Relaxed structures from a DFT study of the gas-phase ligand exchange PtF6 + AlCl3 → PtClF5 + AlCl2F

They can include metastable forms and fragments. Learned potentials proposed many of the starting structures.

A free molecule (6 F and 1 Pt atoms, triplet), relaxed in ωB97X-D3(BJ):
7
pbc="F F F"
Pt 0 0 0
F 1.651 -0.339 0.698
F 0.232 1.808 0.333
F -0.753 -0.213 1.679
F -1.651 0.339 -0.698
F 0.753 0.212 -1.68
F -0.232 -1.808 -0.333

A free molecule (6 F and 1 Pt atoms, singlet), relaxed in ωB97X-D3(BJ):
7
pbc="F F F"
Pt 0 0 0
F 1.494 -0.614 0.859
F 1.053 1.132 -1.02
F 0.188 -1.328 -1.278
F -0.189 1.327 1.278
F -1.054 -1.131 1.02
F -1.492 0.614 -0.86

A free molecule (1 Cl, 5 F and 1 Pt atoms, triplet), relaxed in ωB97X-D3(BJ):
7
pbc="F F F"
Pt 0.007 -0.005 0.031
Cl -0.471 0.367 -2.119
F -0.48 1.723 0.504
F -1.74 -0.578 0.328
F 1.758 0.565 -0.249
F 0.519 -1.754 -0.323
F 0.407 -0.317 1.829

A free molecule (1 Cl, 5 F and 1 Pt atoms, singlet), relaxed in ωB97X-D3(BJ):
7
pbc="F F F"
Pt -0.044 0.003 0.006
Cl 2.2 -0.125 -0.293
F 0.174 1.065 1.521
F 0.008 -1.526 1.07
F -0.1 1.531 -1.058
F -0.348 -1.055 -1.497
F -1.891 0.108 0.25

The products' complex (1 Al, 3 Cl, 6 F and 1 Pt atoms, triplet), relaxed in ωB97X-D3(BJ):
11
pbc="F F F"
Pt -1.35 -0.544 0.117
F 0.244 -0.074 -1.073
F 1.408 2.519 -0.377
F -0.352 -1.945 0.831
F -2.762 -0.928 1.275
F -2.106 -1.687 -1.139
F -2.296 0.9 -0.567
Al 1.443 0.888 -0.192
Cl 3.196 0.221 -1.474
Cl -0.274 0.873 1.541
Cl 2.849 -0.225 1.058

The reactants' complex (1 Al, 3 Cl, 6 F and 1 Pt atoms, triplet), relaxed in ωB97X-D3(BJ):
11
pbc="F F F"
Pt -0.624 -1.066 -0.885
F -1.999 -0.807 -2.126
F 0.27 -2.111 -2.152
F -1.248 0.26 0.6
F 0.416 0.749 -1.185
F 0.861 -0.954 0.576
F -1.495 -2.594 -0.261
Al 0.47 0.806 0.59
Cl -0.152 2.98 1.029
Cl 0.83 1.381 2.821
Cl 2.671 1.355 0.992

The reactants' complex (1 Al, 3 Cl, 6 F and 1 Pt atoms, triplet), relaxed in ωB97X-D3(BJ):
11
pbc="F F F"
Pt -1.155 0.004 0.834
F -2.949 0.238 0.549
F -1.216 -1.795 0.394
F -0.891 1.776 1.294
F -1.569 -0.4 2.608
F -0.476 0.394 -1.037
F 0.8 -0.214 0.932
Al 1.313 0.181 -0.859
Cl 1.555 -0.277 -3.081
Cl 2.186 -1.82 -1.11
Cl 2.403 1.913 -0.522
